Relaxed structures from a DFT study of the bcc Mo(110) / 44.3 O atoms per nm² / bcc W(110) junction

They can include metastable forms and reference structures, such as a clean host or a free molecule. Learned potentials proposed many of the starting structures, and made any amorphous part.

The stack (Mo45O25W40), relaxed in r2SCAN under constraints:
110
Lattice="7.7401 0 0 2.58 7.2975 0 0 0 41" pbc="T T F"
Mo 3.87 0 6.5
Mo 1.29 0.912 6.5
Mo 6.45 1.824 6.5
Mo 3.87 2.737 6.5
Mo 1.29 3.649 6.5
Mo 6.45 4.561 6.5
Mo 3.87 5.473 6.5
Mo 9.03 6.385 6.5
Mo 0 0 8.722
Mo 5.16 0.912 8.722
Mo 2.58 1.824 8.722
Mo 7.74 2.737 8.722
Mo 5.16 3.649 8.722
Mo 2.58 4.561 8.722
Mo 7.74 5.473 8.722
Mo 5.16 6.385 8.722
Mo 1.287 0.929 10.931
Mo 3.864 2.743 10.941
Mo 6.447 4.563 10.94
Mo 3.88 5.445 10.918
Mo 9.021 6.387 10.926
Mo 3.871 0.013 10.954
Mo 6.451 1.825 10.955
Mo 9.017 3.646 10.961
Mo 7.708 5.465 13.149
Mo 5.119 6.42 13.142
Mo 2.641 7.228 13.092
Mo 5.129 1.014 13.21
Mo 2.549 1.886 13.185
Mo 5.121 3.711 13.197
Mo 2.536 4.6 13.187
Mo 7.699 2.781 13.275
O 6.958 1.116 14.526
Mo 8.828 6.554 15.243
Mo 3.63 0.078 15.271
Mo 3.76 2.901 15.395
Mo 6.42 4.748 15.399
Mo 1.135 1.191 15.451
Mo 9.001 3.823 15.549
Mo 3.78 5.596 15.501
O 5.538 3.203 16.482
O 5.372 0.594 16.572
O 2.85 1.365 16.644
O 2.679 6.924 16.624
O 8.18 5.275 16.727
O 5.5 6.046 16.71
O 8.016 2.412 16.763
O 3.024 4.115 16.956
Mo 6.219 2.052 17.847
Mo 3.95 0.44 18.102
Mo 8.88 6.755 18.083
O 4.392 2.2 18.819
Mo 3.14 3.973 18.998
O 7.344 0.864 19.116
O 6.925 3.421 19.063
O 2.118 5.438 19.128
O 2.382 0.158 19.236
O 7.241 6.251 19.218
O 1.807 2.688 19.293
O 4.776 4.774 19.324
Mo 1.194 1.151 20.109
Mo 6.451 4.766 20.124
O 2.994 4.15 21.53
O 2.897 1.425 21.64
O 5.614 3.324 21.623
O 8.066 5.052 21.595
O 3.012 6.974 21.589
O 5.538 0.548 21.674
O 8.133 2.336 21.654
O 5.581 5.988 21.658
W 3.896 0.178 22.909
W 6.432 1.971 22.914
W 3.877 2.905 22.858
W 9.074 3.835 22.88
W 3.851 5.615 22.869
W 9.044 6.539 22.871
W 1.291 1.067 22.996
W 6.464 4.724 23.004
W 5.241 0.968 25.149
W 2.664 4.616 25.14
W 0.075 0.049 25.161
W 2.668 1.889 25.158
W 7.82 2.799 25.155
W 5.231 3.702 25.16
W 7.831 5.535 25.163
W 5.236 6.445 25.155
W 3.965 0.031 27.412
W 1.387 0.942 27.413
W 6.549 1.858 27.412
W 3.967 2.769 27.41
W 1.389 3.68 27.409
W 6.55 4.593 27.413
W 3.968 5.504 27.409
W 9.128 6.417 27.413
W 0.1 0.027 29.657
W 5.26 0.94 29.657
W 2.68 1.852 29.657
W 7.841 2.764 29.657
W 5.26 3.676 29.657
W 2.68 4.588 29.657
W 7.841 5.5 29.657
W 5.26 6.413 29.657
W 3.97 0.027 31.903
W 1.39 0.94 31.903
W 6.551 1.852 31.903
W 3.97 2.764 31.903
W 1.39 3.676 31.903
W 6.551 4.588 31.903
W 3.97 5.5 31.903
W 9.131 6.413 31.903

The stack (Mo45O25W40), relaxed in r2SCAN under constraints:
110
Lattice="7.7401 0 0 2.58 7.2975 0 0 0 41" pbc="T T F"
Mo 3.87 0 6.5
Mo 1.29 0.912 6.5
Mo 6.45 1.824 6.5
Mo 3.87 2.737 6.5
Mo 1.29 3.649 6.5
Mo 6.45 4.561 6.5
Mo 3.87 5.473 6.5
Mo 9.03 6.385 6.5
Mo 0 0 8.722
Mo 5.16 0.912 8.722
Mo 2.58 1.824 8.722
Mo 7.74 2.737 8.722
Mo 5.16 3.649 8.722
Mo 2.58 4.561 8.722
Mo 7.74 5.473 8.722
Mo 5.16 6.385 8.722
Mo 1.286 0.929 10.931
Mo 3.864 2.743 10.942
Mo 6.447 4.563 10.94
Mo 3.88 5.445 10.918
Mo 9.021 6.387 10.927
Mo 3.871 0.013 10.954
Mo 6.451 1.825 10.955
Mo 9.017 3.646 10.961
Mo 7.708 5.465 13.15
Mo 5.119 6.42 13.143
Mo 2.641 7.228 13.093
Mo 5.129 1.014 13.211
Mo 2.549 1.886 13.186
Mo 5.122 3.711 13.198
Mo 2.536 4.6 13.187
Mo 7.7 2.781 13.276
O 6.958 1.115 14.527
Mo 8.829 6.552 15.244
Mo 3.631 0.078 15.27
Mo 3.759 2.901 15.394
Mo 6.42 4.748 15.401
Mo 1.135 1.191 15.452
Mo 9 3.822 15.549
Mo 3.781 5.597 15.501
O 5.537 3.202 16.484
O 5.374 0.592 16.574
O 2.852 1.366 16.645
O 2.68 6.923 16.626
O 8.183 5.274 16.729
O 5.502 6.048 16.711
O 8.015 2.412 16.764
O 3.024 4.118 16.956
Mo 6.214 2.047 17.847
Mo 3.957 0.443 18.101
Mo 8.884 6.754 18.087
O 4.391 2.205 18.825
Mo 3.147 3.973 18.989
O 7.352 0.873 19.114
O 6.936 3.423 19.072
O 2.123 5.439 19.134
O 2.378 0.154 19.238
O 7.233 6.249 19.218
O 1.805 2.693 19.296
O 4.783 4.781 19.326
Mo 1.203 1.153 20.105
Mo 6.455 4.758 20.126
O 2.867 1.426 21.638
O 5.61 3.353 21.623
O 2.984 4.171 21.581
O 8.041 5.063 21.615
O 3.025 7.009 21.602
O 5.548 0.537 21.703
O 8.138 2.309 21.671
O 5.606 5.977 21.681
W 4.637 1.822 22.913
W 2.094 2.767 22.937
W 4.605 4.539 22.928
W 2.073 5.459 22.862
W 7.256 6.404 22.95
W 7.189 0.883 22.95
W 7.233 3.62 22.963
W 4.653 7.268 22.957
W 5.863 0.094 25.182
W 3.283 1.009 25.168
W 0.708 1.911 25.173
W 5.859 2.832 25.17
W 3.279 3.75 25.174
W 8.45 4.659 25.164
W 5.869 5.559 25.172
W 3.28 6.476 25.163
W 1.976 0.119 27.427
W 7.138 1.033 27.427
W 4.556 1.944 27.431
W 1.976 2.858 27.426
W 7.136 3.768 27.428
W 4.556 4.682 27.426
W 1.977 5.593 27.427
W 7.135 6.504 27.427
W 5.843 0.125 29.673
W 3.263 1.037 29.673
W 8.423 1.949 29.673
W 5.843 2.861 29.673
W 3.263 3.774 29.673
W 8.423 4.686 29.673
W 5.843 5.598 29.673
W 3.263 6.51 29.673
W 1.973 0.125 31.919
W 7.133 1.037 31.919
W 4.553 1.949 31.919
W 1.973 2.861 31.919
W 7.133 3.774 31.919
W 4.553 4.686 31.919
W 9.713 5.598 31.919
W 7.133 6.51 31.919

The stack (Mo44O25W41), relaxed in r2SCAN under constraints:
110
Lattice="7.7401 0 0 2.58 7.2975 0 0 0 41" pbc="T T F"
Mo 3.87 0 6.5
Mo 1.29 0.912 6.5
Mo 6.45 1.824 6.5
Mo 3.87 2.737 6.5
Mo 1.29 3.649 6.5
Mo 6.45 4.561 6.5
Mo 3.87 5.473 6.5
Mo 9.03 6.385 6.5
Mo 0 0 8.722
Mo 5.16 0.912 8.722
Mo 2.58 1.824 8.722
Mo 7.74 2.737 8.722
Mo 5.16 3.649 8.722
Mo 2.58 4.561 8.722
Mo 7.74 5.473 8.722
Mo 5.16 6.385 8.722
Mo 1.286 0.93 10.931
Mo 3.865 2.743 10.942
Mo 6.447 4.562 10.94
Mo 3.881 5.445 10.917
Mo 9.022 6.387 10.927
Mo 3.873 0.012 10.953
Mo 6.451 1.826 10.955
Mo 9.016 3.647 10.961
Mo 7.708 5.461 13.149
Mo 5.119 6.417 13.135
Mo 2.641 7.225 13.094
Mo 5.13 1.01 13.205
Mo 2.551 1.885 13.179
Mo 5.124 3.71 13.203
Mo 2.538 4.598 13.186
Mo 7.699 2.781 13.278
O 6.957 1.109 14.53
Mo 3.63 0.076 15.248
Mo 8.827 6.545 15.242
Mo 1.133 1.182 15.445
Mo 3.771 2.904 15.392
Mo 6.421 4.753 15.419
Mo 9.017 3.817 15.543
Mo 3.795 5.6 15.509
O 5.535 3.213 16.509
O 5.341 0.582 16.573
O 2.676 6.916 16.623
O 2.855 1.351 16.651
O 8.184 5.257 16.724
O 8.018 2.401 16.761
O 5.569 6.104 16.775
O 3.019 4.109 16.962
Mo 6.242 2.031 17.841
W 3.921 0.393 18.103
Mo 8.876 6.74 18.082
O 4.349 2.116 18.816
Mo 3.12 3.966 18.978
O 7.351 0.853 19.117
O 6.913 3.394 19.1
O 2.366 0.128 19.209
O 2.096 5.419 19.153
O 7.204 6.246 19.223
O 1.793 2.672 19.299
O 4.754 4.727 19.335
Mo 1.189 1.136 20.124
Mo 6.438 4.71 20.171
O 2.843 1.421 21.631
O 5.544 3.318 21.621
O 2.949 4.163 21.592
O 8.044 5.079 21.611
O 2.99 6.995 21.601
O 5.517 0.532 21.702
O 8.103 2.3 21.657
O 5.571 5.968 21.672
W 7.158 0.876 22.948
W 4.602 1.815 22.911
W 2.058 2.755 22.936
W 7.195 3.622 22.934
W 4.568 4.531 22.929
W 2.037 5.453 22.864
W 7.225 6.399 22.946
W 4.623 7.262 22.95
W 5.831 0.087 25.179
W 3.249 1.001 25.166
W 8.413 1.907 25.166
W 5.827 2.825 25.162
W 3.246 3.742 25.172
W 8.415 4.651 25.157
W 5.835 5.553 25.167
W 3.248 6.468 25.16
W 1.942 0.113 27.423
W 7.105 1.026 27.423
W 4.522 1.937 27.427
W 1.942 2.85 27.422
W 7.103 3.761 27.422
W 4.523 4.674 27.422
W 9.684 5.585 27.424
W 7.102 6.496 27.423
W 5.809 0.118 29.669
W 3.229 1.03 29.669
W 8.389 1.942 29.669
W 5.809 2.854 29.669
W 3.229 3.766 29.669
W 8.389 4.679 29.669
W 5.809 5.591 29.669
W 3.229 6.503 29.669
W 1.939 0.118 31.915
W 7.099 1.03 31.915
W 4.519 1.942 31.915
W 1.939 2.854 31.915
W 7.099 3.766 31.915
W 4.519 4.679 31.915
W 9.679 5.591 31.915
W 7.099 6.503 31.915

The stack (Mo44O25W40), relaxed in r2SCAN under constraints:
109
Lattice="7.7401 0 0 2.58 7.2975 0 0 0 41" pbc="T T F"
Mo 3.87 0 6.5
Mo 1.29 0.912 6.5
Mo 6.45 1.824 6.5
Mo 3.87 2.737 6.5
Mo 1.29 3.649 6.5
Mo 6.45 4.561 6.5
Mo 3.87 5.473 6.5
Mo 9.03 6.385 6.5
Mo 0 0 8.722
Mo 5.16 0.912 8.722
Mo 2.58 1.824 8.722
Mo 7.74 2.737 8.722
Mo 5.16 3.649 8.722
Mo 2.58 4.561 8.722
Mo 7.74 5.473 8.722
Mo 5.16 6.385 8.722
Mo 1.287 0.93 10.933
Mo 3.864 2.744 10.94
Mo 6.449 4.563 10.94
Mo 3.878 5.457 10.919
Mo 9.017 6.389 10.932
Mo 3.867 0.015 10.951
Mo 6.449 1.821 10.95
Mo 9.02 3.649 10.957
Mo 2.629 7.245 13.095
Mo 5.127 1.019 13.238
Mo 2.549 1.877 13.196
Mo 5.117 3.711 13.159
Mo 2.534 4.606 13.191
Mo 7.712 5.488 13.152
Mo 5.127 6.433 13.167
Mo 7.696 2.777 13.263
O 6.914 1.14 14.506
Mo 8.816 6.587 15.277
Mo 3.659 0.081 15.388
Mo 1.177 1.201 15.444
Mo 3.784 2.843 15.385
Mo 6.431 4.694 15.352
Mo 3.768 5.608 15.43
Mo 8.982 3.832 15.518
O 5.595 3.114 16.334
O 2.8 1.394 16.569
O 5.399 5.908 16.567
O 2.715 6.954 16.576
O 5.338 0.532 16.699
O 8.058 2.442 16.73
O 8.223 5.27 16.722
O 3.089 4.119 16.88
Mo 6.224 2.038 17.85
Mo 8.969 6.8 18.111
O 4.652 2.449 18.692
Mo 3.312 3.964 18.881
O 7.101 3.529 18.963
O 2.35 5.494 18.993
O 2.383 0.08 19.124
O 7.421 0.928 19.076
O 1.949 2.733 19.18
O 4.945 4.925 19.196
O 7.47 6.307 19.159
Mo 1.402 1.135 19.934
Mo 6.587 4.913 19.92
O 3.009 1.45 21.512
O 5.804 3.424 21.51
O 3.15 4.202 21.461
O 8.162 5.077 21.501
O 3.19 7.053 21.493
O 5.713 0.574 21.595
O 8.305 2.354 21.59
O 5.764 6.015 21.575
W 2.235 5.494 22.744
W 2.232 0.008 22.849
W 7.354 0.928 22.832
W 4.8 1.86 22.795
W 2.251 2.801 22.814
W 4.771 4.577 22.813
W 7.414 6.438 22.834
W 7.395 3.655 22.866
W 3.441 6.51 25.048
W 6.025 0.129 25.066
W 3.446 1.044 25.052
W 0.872 1.944 25.062
W 6.021 2.866 25.058
W 3.441 3.784 25.059
W 8.614 4.693 25.052
W 6.031 5.594 25.06
W 2.139 0.153 27.315
W 7.3 1.067 27.314
W 4.718 1.979 27.317
W 2.139 2.892 27.313
W 7.298 3.802 27.316
W 4.717 4.717 27.314
W 2.138 5.627 27.314
W 7.297 6.539 27.314
W 6.005 0.159 29.56
W 3.425 1.071 29.56
W 0.845 1.983 29.56
W 6.005 2.896 29.56
W 3.425 3.808 29.56
W 8.585 4.72 29.56
W 6.005 5.632 29.56
W 3.425 6.544 29.56
W 2.135 0.159 31.806
W 7.295 1.071 31.806
W 4.715 1.983 31.806
W 2.135 2.896 31.806
W 7.295 3.808 31.806
W 4.715 4.72 31.806
W 2.135 5.632 31.806
W 7.295 6.544 31.806

The stack (Mo46O25W40), relaxed in r2SCAN under constraints:
111
Lattice="7.7401 0 0 2.58 7.2975 0 0 0 41" pbc="T T F"
Mo 3.87 0 6.5
Mo 1.29 0.912 6.5
Mo 6.45 1.824 6.5
Mo 3.87 2.737 6.5
Mo 1.29 3.649 6.5
Mo 6.45 4.561 6.5
Mo 3.87 5.473 6.5
Mo 9.03 6.385 6.5
Mo 0 0 8.722
Mo 5.16 0.912 8.722
Mo 2.58 1.824 8.722
Mo 7.74 2.737 8.722
Mo 5.16 3.649 8.722
Mo 2.58 4.561 8.722
Mo 7.74 5.473 8.722
Mo 5.16 6.385 8.722
Mo 1.286 0.928 10.936
Mo 3.864 2.744 10.942
Mo 6.449 4.563 10.94
Mo 3.878 5.451 10.916
Mo 9.02 6.388 10.932
Mo 3.872 0.011 10.95
Mo 6.453 1.824 10.95
Mo 9.019 3.647 10.955
Mo 5.122 6.418 13.141
Mo 2.632 7.231 13.105
Mo 5.135 1.012 13.213
Mo 2.548 1.884 13.178
Mo 5.121 3.709 13.183
Mo 2.539 4.601 13.199
Mo 7.722 5.47 13.153
Mo 7.699 2.781 13.269
O 6.937 1.127 14.532
Mo 3.652 0.072 15.253
Mo 8.822 6.57 15.297
Mo 1.139 1.175 15.418
Mo 3.788 2.886 15.402
Mo 6.431 4.723 15.382
Mo 9.021 3.845 15.541
Mo 3.745 5.59 15.497
O 5.582 3.209 16.417
O 2.801 1.328 16.583
O 2.679 6.935 16.65
O 5.356 0.592 16.686
O 8.16 5.256 16.742
O 5.491 5.998 16.707
O 8.091 2.399 16.764
O 3.032 4.084 16.979
Mo 6.375 2.122 17.847
Mo 3.746 0.202 18.033
Mo 8.859 6.723 18.176
O 4.356 2.124 18.572
O 6.922 3.439 19.028
Mo 3.123 3.922 18.979
O 2.108 5.4 19.117
O 2.27 0.067 19.171
O 7.262 0.863 19.383
O 1.877 2.631 19.424
O 4.739 4.636 19.466
O 7.241 6.291 19.465
Mo 5.225 0.981 19.952
Mo 1.318 1.049 20.325
Mo 6.426 4.598 20.346
O 5.55 2.749 21.226
O 3.421 1.285 21.267
O 3.04 4.047 21.609
O 8.161 4.92 21.724
O 3.081 6.819 21.722
O 5.7 0.314 21.787
O 8.193 2.204 21.78
O 5.668 5.878 21.772
W 3.984 2.733 22.815
W 3.923 0.099 22.954
W 6.481 1.913 22.955
W 1.431 3.658 22.969
W 3.965 5.447 22.96
W 9.155 6.351 23.025
W 1.325 0.888 23.117
W 6.602 4.624 23.122
W 5.3 0.865 25.217
W 2.74 1.778 25.233
W 5.296 3.588 25.239
W 2.751 4.475 25.231
W 2.722 7.238 25.246
W 7.888 2.678 25.253
W 7.895 5.422 25.252
W 5.309 6.327 25.253
W 1.456 0.836 27.493
W 6.614 1.748 27.488
W 4.036 2.655 27.488
W 1.453 3.574 27.491
W 6.61 4.48 27.494
W 4.029 5.397 27.492
W 9.193 6.307 27.502
W 6.611 7.22 27.489
W 5.326 0.831 29.738
W 2.746 1.743 29.738
W 7.906 2.655 29.738
W 5.326 3.567 29.738
W 2.746 4.479 29.738
W 7.906 5.391 29.738
W 5.326 6.304 29.738
W 2.746 7.216 29.738
W 1.456 0.831 31.984
W 6.616 1.743 31.984
W 4.036 2.655 31.984
W 1.456 3.567 31.984
W 6.616 4.479 31.984
W 4.036 5.391 31.984
W 9.196 6.304 31.984
W 6.616 7.216 31.984

The stack (Mo46O25W40), relaxed in r2SCAN under constraints:
111
Lattice="7.7401 0 0 2.58 7.2975 0 0 0 41" pbc="T T F"
Mo 3.87 0 6.5
Mo 1.29 0.912 6.5
Mo 6.45 1.824 6.5
Mo 3.87 2.737 6.5
Mo 1.29 3.649 6.5
Mo 6.45 4.561 6.5
Mo 3.87 5.473 6.5
Mo 9.03 6.385 6.5
Mo 0 0 8.722
Mo 5.16 0.912 8.722
Mo 2.58 1.824 8.722
Mo 7.74 2.737 8.722
Mo 5.16 3.649 8.722
Mo 2.58 4.561 8.722
Mo 7.74 5.473 8.722
Mo 5.16 6.385 8.722
Mo 1.286 0.929 10.933
Mo 3.864 2.742 10.94
Mo 6.447 4.563 10.941
Mo 3.88 5.448 10.916
Mo 9.021 6.387 10.928
Mo 3.873 0.012 10.95
Mo 6.452 1.824 10.954
Mo 9.016 3.646 10.963
Mo 5.124 6.421 13.144
Mo 2.638 7.232 13.098
Mo 5.136 1.007 13.208
Mo 2.555 1.879 13.182
Mo 5.127 3.711 13.19
Mo 2.535 4.603 13.184
Mo 7.708 5.472 13.15
Mo 7.697 2.781 13.279
O 6.95 1.113 14.536
Mo 3.643 0.087 15.285
Mo 8.815 6.562 15.262
Mo 3.786 2.878 15.359
Mo 6.402 4.732 15.422
Mo 1.137 1.18 15.457
Mo 8.983 3.829 15.513
Mo 3.794 5.641 15.474
O 5.553 3.203 16.497
O 5.369 0.586 16.637
O 2.83 1.356 16.647
O 2.663 6.904 16.639
O 8.163 5.257 16.721
O 8.013 2.402 16.778
O 3.036 4.146 16.842
O 5.514 6.068 16.76
Mo 6.319 2.043 17.876
Mo 3.857 0.325 18.14
Mo 8.814 6.72 18.14
O 4.429 2.133 18.698
Mo 3.297 3.835 18.76
O 1.908 2.525 19.097
O 7.317 0.791 19.208
O 7.014 3.409 19.164
O 1.865 5.147 19.162
O 4.734 4.689 19.308
O 7.216 6.261 19.334
O 2.397 0.109 19.384
Mo 1.144 1.136 20.278
Mo 8.645 3.73 20.357
Mo 6.393 4.84 20.373
O 7.896 2.329 21.827
O 5.409 3.346 21.825
O 2.662 4.115 21.772
O 7.984 5.132 21.803
O 2.888 7.005 21.799
O 5.354 0.562 21.914
O 2.707 1.445 21.862
O 5.418 5.993 21.874
W 3.71 0.196 23.144
W 6.231 1.998 23.14
W 3.67 2.925 23.095
W 3.673 5.651 23.104
W 8.897 6.607 23.136
W 1.096 1.095 23.219
W 8.864 3.864 23.231
W 6.222 4.707 23.248
W 7.623 0.08 25.409
W 5.041 0.992 25.392
W 2.475 1.911 25.402
W 7.62 2.813 25.42
W 5.039 3.725 25.401
W 2.472 4.644 25.397
W 7.632 5.568 25.407
W 5.038 6.47 25.387
W 3.769 0.058 27.654
W 1.192 0.968 27.659
W 6.348 1.886 27.658
W 3.768 2.795 27.657
W 8.931 3.706 27.659
W 6.35 4.622 27.655
W 3.773 5.532 27.654
W 8.931 6.444 27.655
W 7.643 0.055 29.902
W 5.063 0.967 29.902
W 2.483 1.879 29.902
W 7.643 2.791 29.902
W 5.063 3.703 29.902
W 2.483 4.616 29.902
W 7.643 5.528 29.902
W 5.063 6.44 29.902
W 3.773 0.055 32.148
W 1.193 0.967 32.148
W 6.353 1.879 32.148
W 3.773 2.791 32.148
W 8.933 3.703 32.148
W 6.353 4.616 32.148
W 3.773 5.528 32.148
W 8.933 6.44 32.148

The stack (Mo45O25W39), relaxed in r2SCAN under constraints:
109
Lattice="7.7401 0 0 2.58 7.2975 0 0 0 41" pbc="T T F"
Mo 3.87 0 6.5
Mo 1.29 0.912 6.5
Mo 6.45 1.824 6.5
Mo 3.87 2.737 6.5
Mo 1.29 3.649 6.5
Mo 6.45 4.561 6.5
Mo 3.87 5.473 6.5
Mo 9.03 6.385 6.5
Mo 0 0 8.722
Mo 5.16 0.912 8.722
Mo 2.58 1.824 8.722
Mo 7.74 2.737 8.722
Mo 5.16 3.649 8.722
Mo 2.58 4.561 8.722
Mo 7.74 5.473 8.722
Mo 5.16 6.385 8.722
Mo 1.287 0.929 10.93
Mo 3.864 2.743 10.942
Mo 6.446 4.564 10.939
Mo 3.879 5.445 10.918
Mo 9.02 6.387 10.926
Mo 3.87 0.013 10.955
Mo 6.451 1.825 10.955
Mo 9.017 3.647 10.96
Mo 7.708 5.465 13.15
Mo 5.119 6.421 13.144
Mo 2.641 7.228 13.092
Mo 5.129 1.014 13.21
Mo 2.548 1.888 13.186
Mo 5.12 3.712 13.197
Mo 2.536 4.6 13.191
Mo 7.696 2.782 13.272
O 6.96 1.118 14.524
Mo 8.827 6.557 15.244
Mo 3.63 0.076 15.272
Mo 1.137 1.19 15.445
Mo 3.754 2.899 15.398
Mo 6.42 4.749 15.397
Mo 3.775 5.587 15.507
Mo 9.003 3.826 15.557
O 5.536 3.2 16.473
O 5.373 0.6 16.576
O 2.851 1.365 16.648
O 2.682 6.926 16.625
O 8.181 5.286 16.726
O 5.487 6.038 16.696
O 8.017 2.404 16.758
O 2.999 4.106 16.934
Mo 6.235 2.052 17.831
Mo 3.953 0.504 18.12
Mo 8.902 6.784 18.08
O 4.413 2.246 18.836
O 6.976 3.474 18.959
O 7.35 0.884 19.148
Mo 3.091 3.952 19.093
O 2.115 5.442 19.105
O 2.394 0.236 19.246
O 7.25 6.287 19.182
O 4.768 4.802 19.288
O 1.788 2.682 19.387
Mo 6.448 4.779 20.019
Mo 1.179 1.108 20.254
O 3.025 4.115 21.336
O 8.027 4.968 21.436
O 2.976 6.883 21.446
O 3.054 1.478 21.522
O 5.75 3.373 21.475
O 5.615 0.563 21.561
O 5.594 6.048 21.576
O 8.227 2.257 21.687
W 3.931 2.908 22.689
W 3.875 5.651 22.735
W 9.097 6.516 22.714
W 3.924 0.231 22.756
W 6.506 1.966 22.804
W 1.373 3.793 22.757
W 6.504 4.758 22.893
W 0.108 0.106 24.946
W 5.271 1.017 24.983
W 2.69 1.936 24.953
W 7.867 2.827 25.006
W 5.255 3.755 25.01
W 2.692 4.657 24.968
W 7.853 5.586 25.015
W 5.252 6.51 24.973
W 3.987 0.087 27.237
W 1.411 0.995 27.23
W 6.573 1.909 27.243
W 3.985 2.816 27.226
W 1.417 3.735 27.241
W 6.574 4.647 27.246
W 3.988 5.559 27.231
W 9.16 6.475 27.222
W 0.125 0.082 29.483
W 5.285 0.994 29.483
W 2.705 1.906 29.483
W 7.865 2.818 29.483
W 5.285 3.731 29.483
W 2.705 4.643 29.483
W 7.865 5.555 29.483
W 5.285 6.467 29.483
W 3.995 0.082 31.729
W 1.415 0.994 31.729
W 6.575 1.906 31.729
W 3.995 2.818 31.729
W 1.415 3.731 31.729
W 6.575 4.643 31.729
W 3.995 5.555 31.729
W 9.155 6.467 31.729

The stack (Mo46O25W39), relaxed in r2SCAN under constraints:
110
Lattice="7.7401 0 0 2.58 7.2975 0 0 0 41" pbc="T T F"
Mo 3.87 0 6.5
Mo 1.29 0.912 6.5
Mo 6.45 1.824 6.5
Mo 3.87 2.737 6.5
Mo 1.29 3.649 6.5
Mo 6.45 4.561 6.5
Mo 3.87 5.473 6.5
Mo 9.03 6.385 6.5
Mo 0 0 8.722
Mo 5.16 0.912 8.722
Mo 2.58 1.824 8.722
Mo 7.74 2.737 8.722
Mo 5.16 3.649 8.722
Mo 2.58 4.561 8.722
Mo 7.74 5.473 8.722
Mo 5.16 6.385 8.722
Mo 1.287 0.928 10.932
Mo 3.863 2.744 10.943
Mo 6.448 4.563 10.937
Mo 3.878 5.451 10.916
Mo 9.02 6.388 10.93
Mo 3.871 0.012 10.951
Mo 6.454 1.825 10.95
Mo 9.019 3.649 10.955
Mo 5.123 6.422 13.139
Mo 2.633 7.231 13.103
Mo 5.137 1.011 13.213
Mo 2.544 1.885 13.179
Mo 5.118 3.713 13.182
Mo 2.539 4.601 13.2
Mo 7.718 5.471 13.153
Mo 7.688 2.784 13.262
O 6.94 1.129 14.528
Mo 3.649 0.074 15.263
Mo 8.823 6.574 15.291
Mo 1.141 1.175 15.413
Mo 3.764 2.886 15.404
Mo 6.431 4.734 15.378
Mo 9.029 3.845 15.543
Mo 3.754 5.584 15.508
O 5.568 3.209 16.401
O 2.796 1.33 16.595
O 2.684 6.935 16.646
O 5.356 0.604 16.679
O 8.153 5.258 16.735
O 5.491 6.004 16.716
O 8.083 2.393 16.752
O 3.001 4.106 16.897
Mo 6.37 2.138 17.809
Mo 3.752 0.23 18.047
Mo 8.869 6.705 18.139
O 4.346 2.163 18.598
O 6.955 3.461 18.94
O 2.11 5.356 19.115
O 2.269 0.044 19.179
Mo 3.106 3.885 19.233
O 7.292 0.844 19.335
O 1.83 2.545 19.448
O 7.274 6.303 19.442
O 4.785 4.673 19.505
Mo 5.276 0.99 19.936
Mo 1.242 0.972 20.331
Mo 6.465 4.608 20.285
O 5.736 2.714 21.105
O 3.122 3.873 21.325
O 3.523 1.266 21.351
O 8.241 4.824 21.555
O 3.213 6.7 21.579
O 5.918 0.33 21.714
O 5.851 5.98 21.75
O 8.466 2.094 21.818
W 4.208 2.806 22.706
W 1.63 3.646 22.847
W 4.162 0.123 22.91
W 6.755 1.911 22.899
W 4.167 5.506 22.867
W 9.366 6.299 22.879
W 6.775 4.624 23.013
W 2.924 1.793 25.037
W 5.513 0.894 25.09
W 8.104 2.681 25.124
W 5.485 3.614 25.129
W 2.937 4.498 25.091
W 8.088 5.437 25.136
W 5.489 6.371 25.096
W 2.922 7.263 25.068
W 1.655 0.863 27.338
W 4.227 2.679 27.334
W 1.657 3.6 27.349
W 4.225 5.424 27.349
W 9.399 6.343 27.336
W 6.808 7.252 27.348
W 6.813 1.778 27.356
W 6.81 4.513 27.357
W 5.521 0.86 29.594
W 2.941 1.772 29.594
W 8.101 2.684 29.594
W 5.521 3.597 29.594
W 2.941 4.509 29.594
W 8.101 5.421 29.594
W 5.521 6.333 29.594
W 2.941 7.245 29.594
W 1.651 0.86 31.84
W 6.811 1.772 31.84
W 4.231 2.684 31.84
W 1.651 3.597 31.84
W 6.811 4.509 31.84
W 4.231 5.421 31.84
W 9.391 6.333 31.84
W 6.811 7.245 31.84
